Relaxed point defects in PdSi (Pnma)

Each is one defect in a periodic cell, named by the atoms that it adds and removes. Nearby atoms may have rearranged, and its site needn't be the most stable one. Unless it was free, the lattice is the bulk crystal's, which may come from another functional.

Os in place of one Pd atom (OsPd31Si32), relaxed in r2SCAN:
64
Lattice="-5.582 6.9017 -6.1317 5.582 6.9017 -6.1317 0 13.8034 -24.5268" pbc="T T T"
Si 0.987 25.011 -33.279
Pd -2.81 23.281 -32.534
Pd 2.771 23.27 -32.544
Pd -0.014 23.291 -31.827
Si -1.802 21.568 -31.089
Si 3.829 21.568 -31.061
Pd 0.025 21.568 -29.498
Si -0.981 19.849 -28.031
Si 0.991 18.134 -27.156
Pd 2.805 19.838 -26.434
Pd -2.82 19.863 -26.413
Pd -0.026 16.436 -25.716
Pd -0.007 19.847 -25.706
Si -1.822 18.129 -24.98
Si 3.766 18.105 -24.969
Si -3.775 16.399 -24.08
Si 1.738 16.326 -24.046
Pd 0.011 18.174 -23.356
Os 0.02 14.666 -23.326
Pd -2.786 14.666 -22.635
Pd 2.841 14.666 -22.601
Si -0.94 12.942 -21.943
Si -0.94 16.39 -21.943
Si 0.931 14.666 -21.057
Si -4.584 14.666 -21.02
Pd -2.777 16.396 -20.303
Pd 2.762 16.371 -20.282
Pd -0.013 12.94 -19.574
Pd -0.013 16.392 -19.574
Si -1.8 14.666 -18.853
Si 3.782 14.666 -18.835
Si -3.755 12.936 -17.963
Si 1.799 12.938 -17.946
Pd 0.013 11.214 -17.225
Pd 0.017 14.666 -17.229
Pd -2.78 11.189 -16.509
Pd 2.809 11.221 -16.5
Si -0.981 9.483 -15.768
Si -0.987 12.938 -15.773
Si -4.595 11.223 -14.884
Si 0.991 11.198 -14.893
Si 0.965 14.666 -14.876
Pd -2.811 12.964 -14.149
Pd 2.772 12.953 -14.139
Pd -0.026 12.896 -13.452
Pd -0.007 9.485 -13.443
Si -1.822 11.203 -12.717
Si 3.766 11.227 -12.706
Si -3.783 9.493 -11.815
Si 1.827 9.494 -11.831
Pd 0.023 7.764 -11.096
Pd 0.011 11.159 -11.092
Pd -2.783 7.764 -10.366
Pd 2.813 7.764 -10.376
Si -0.989 6.055 -9.63
Si -0.989 9.474 -9.63
Si 0.98 7.764 -8.76
Pd -0.014 6.041 -7.3
Si 1.807 6.032 -5.685
Si -3.844 6.104 -5.651
Pd 0.013 4.315 -4.961
Pd -2.78 4.339 -4.246
Pd 2.809 4.308 -4.237
Si -0.987 2.591 -3.51
